Relaxed surfaces of Ni2Ge (Pnma)

Miller indices refer to the conventional cell with roughly a = 5.1 Å, b = 3.8 Å, c = 7.2 Å. A slab's termination, or an adsorbate's site, needn't be the most stable one. Unless it was free, the lattice is the bulk crystal's, which may come from another functional.

A (100) slab (12 Ge and 24 Ni atoms), relaxed in r2SCAN:
36
Lattice="3.7881 0 0 0 7.1834 0 0 0 28.8234" pbc="T T F"
Ni 0.947 2.197 7.267
Ge 2.841 0.906 7.585
Ge 0.947 4.48 7.728
Ni 0.947 6.827 7.949
Ni 2.841 3.198 8.471
Ni 2.841 5.629 9.049
Ni 0.947 1.54 9.64
Ni 0.947 4.066 10.129
Ge 0.947 6.422 10.305
Ge 2.841 2.748 10.728
Ni 2.841 0.423 11.039
Ni 2.841 5.061 11.614
Ni 0.947 2.128 12.14
Ni 0.947 6.739 12.668
Ge 0.947 4.41 12.916
Ge 2.841 0.821 13.332
Ni 2.841 3.162 13.582
Ni 2.841 5.716 14.164
Ni 0.947 1.467 14.66
Ni 0.947 4.022 15.242
Ge 0.947 6.362 15.491
Ge 2.841 2.774 15.907
Ni 2.841 0.445 16.155
Ni 2.841 5.055 16.683
Ni 0.947 2.123 17.209
Ni 0.947 6.761 17.784
Ge 0.947 4.435 18.095
Ge 2.841 0.762 18.519
Ni 2.841 3.118 18.695
Ni 2.841 5.643 19.183
Ni 0.947 1.555 19.775
Ni 0.947 3.985 20.352
Ni 2.841 0.356 20.875
Ge 2.841 2.703 21.096
Ge 0.947 6.277 21.238
Ni 2.841 4.986 21.557

A (210) slab (20 Ge and 40 Ni atoms), relaxed in r2SCAN:
60
Lattice="7.1834 0 0 0 9.1308 0 0 0 23.1765" pbc="T T F"
Ge 6.334 4.457 6.915
Ge 4.441 9.023 6.915
Ni 5.704 2.112 7.203
Ni 5.072 6.677 7.203
Ni 4.045 4.2 7.285
Ni 6.73 8.765 7.285
Ge 0.845 1.574 7.471
Ge 2.747 6.139 7.471
Ni 3.17 1.725 7.656
Ni 1.46 3.908 7.695
Ni 0.422 6.291 7.656
Ni 2.131 8.474 7.695
Ni 5.098 0.65 9.207
Ge 4.44 2.98 9.166
Ni 5.677 5.216 9.207
Ge 6.335 7.545 9.166
Ni 6.808 2.826 9.285
Ni 3.968 7.392 9.285
Ni 0.473 0.381 9.578
Ni 3.119 4.947 9.578
Ge 2.798 0.243 9.783
Ni 2.114 2.564 9.828
Ge 0.793 4.808 9.783
Ni 1.478 7.129 9.828
Ge 6.383 1.544 11.197
Ge 4.392 6.109 11.197
Ni 5.07 3.804 11.307
Ni 5.706 8.369 11.307
Ni 4.042 1.395 11.452
Ni 6.733 5.96 11.452
Ni 0.45 3.47 11.724
Ni 3.142 8.035 11.724
Ni 1.478 1.06 11.869
Ni 2.114 5.626 11.869
Ge 2.791 3.32 11.979
Ge 0.8 7.886 11.979
Ni 5.706 2.3 13.348
Ni 5.069 6.866 13.348
Ge 4.385 0.056 13.394
Ge 6.39 4.621 13.394
Ni 4.065 4.483 13.599
Ni 6.71 9.048 13.599
Ni 3.216 2.038 13.892
Ni 0.376 6.603 13.892
Ge 0.849 1.884 14.01
Ni 1.506 4.214 13.97
Ge 2.743 6.449 14.01
Ni 2.085 8.779 13.97
Ni 5.052 0.956 15.482
Ni 6.761 3.139 15.521
Ni 5.723 5.521 15.482
Ni 4.014 7.704 15.521
Ge 4.437 3.29 15.705
Ge 6.339 7.856 15.705
Ni 0.454 0.664 15.891
Ni 3.138 5.229 15.891
Ni 2.112 2.752 15.974
Ni 1.48 7.318 15.974
Ge 2.742 0.407 16.262
Ge 0.849 4.972 16.262

A (013) slab (24 Ge and 48 Ni atoms), relaxed in r2SCAN:
72
Lattice="5.0963 0 0 0 13.4443 0 0 0 24.6202" pbc="T T F"
Ge 1.49 3.435 6.989
Ge 1.058 10.157 6.989
Ni 0.244 1.287 7.245
Ni 0.858 5.715 7.195
Ge 3.602 6.05 7.223
Ni 2.304 8.009 7.245
Ni 1.69 12.437 7.195
Ge 4.042 12.772 7.223
Ni 4.223 3.731 7.391
Ni 3.421 10.454 7.391
Ni 2.828 1.543 7.528
Ni 4.817 8.265 7.528
Ni 2.35 4.792 8.996
Ni 0.198 11.514 8.996
Ge 1.483 0.351 9.078
Ge 1.065 7.073 9.078
Ni 0.859 2.655 9.204
Ni 1.689 9.378 9.204
Ni 4.211 0.502 9.417
Ge 3.606 2.802 9.418
Ni 3.434 7.224 9.417
Ge 4.039 9.524 9.418
Ni 4.87 5.09 9.537
Ni 2.774 11.812 9.537
Ni 2.317 1.596 11.062
Ge 1.084 3.9 11.14
Ni 1.69 6.163 11.144
Ni 0.232 8.318 11.062
Ge 1.464 10.622 11.14
Ni 0.858 12.885 11.144
Ni 3.417 4.072 11.414
Ni 4.227 10.794 11.414
Ge 4.031 6.341 11.481
Ge 3.614 13.064 11.481
Ni 4.849 1.912 11.55
Ni 2.795 8.634 11.55
Ge 1.066 0.699 13.139
Ni 0.247 5.129 13.07
Ge 1.482 7.421 13.139
Ni 2.301 11.851 13.07
Ni 1.679 2.969 13.206
Ni 0.869 9.691 13.206
Ni 3.406 0.877 13.477
Ge 4.012 3.14 13.48
Ni 4.239 7.599 13.477
Ge 3.632 9.862 13.48
Ni 2.78 5.444 13.558
Ni 4.865 12.166 13.558
Ni 0.226 1.95 15.083
Ni 2.322 8.672 15.083
Ge 1.491 4.238 15.202
Ni 0.886 6.538 15.203
Ge 1.057 10.961 15.202
Ni 1.662 13.26 15.203
Ni 4.237 4.385 15.417
Ni 3.407 11.107 15.417
Ge 3.613 6.689 15.542
Ge 4.031 13.411 15.542
Ni 2.746 2.248 15.625
Ni 4.898 8.97 15.625
Ni 2.269 5.497 17.092
Ni 0.28 12.219 17.092
Ni 0.873 3.309 17.229
Ni 1.675 10.031 17.229
Ge 1.494 0.99 17.397
Ni 4.238 1.325 17.425
Ni 4.852 5.753 17.375
Ge 1.054 7.712 17.397
Ni 3.406 8.048 17.425
Ni 2.792 12.476 17.375
Ge 3.606 3.605 17.631
Ge 4.039 10.327 17.631

A (101) slab (12 Ge and 24 Ni atoms), relaxed in r2SCAN:
36
Lattice="3.7881 0 0 0 8.8076 0 0 0 25.6261" pbc="T T F"
Ge 0.947 1.182 7.075
Ni 2.841 2.878 7.449
Ge 0.947 4.278 7.468
Ni 2.841 5.532 7.68
Ni 0.947 7.719 7.782
Ni 2.841 0.61 8.327
Ni 0.947 2.391 9.164
Ge 2.841 7.273 9.184
Ni 0.947 5.797 9.408
Ni 2.841 3.997 9.69
Ni 0.947 8.699 10.133
Ge 2.841 1.657 10.383
Ge 0.947 4.224 11.113
Ni 2.841 6.042 11.276
Ni 0.947 1.888 11.853
Ni 2.841 8.684 11.89
Ge 0.947 7.272 12.062
Ni 2.841 3.589 12.38
Ni 0.947 5.218 13.246
Ge 2.841 1.536 13.564
Ni 0.947 0.124 13.736
Ni 2.841 6.92 13.773
Ni 0.947 2.766 14.35
Ge 2.841 4.584 14.513
Ge 0.947 7.15 15.243
Ni 2.841 0.108 15.494
Ni 0.947 4.81 15.936
Ni 2.841 3.011 16.218
Ge 0.947 1.535 16.442
Ni 2.841 6.417 16.462
Ni 0.947 8.198 17.299
Ni 2.841 1.089 17.844
Ni 0.947 3.276 17.947
Ge 2.841 4.53 18.158
Ni 0.947 5.93 18.177
Ge 2.841 7.626 18.551
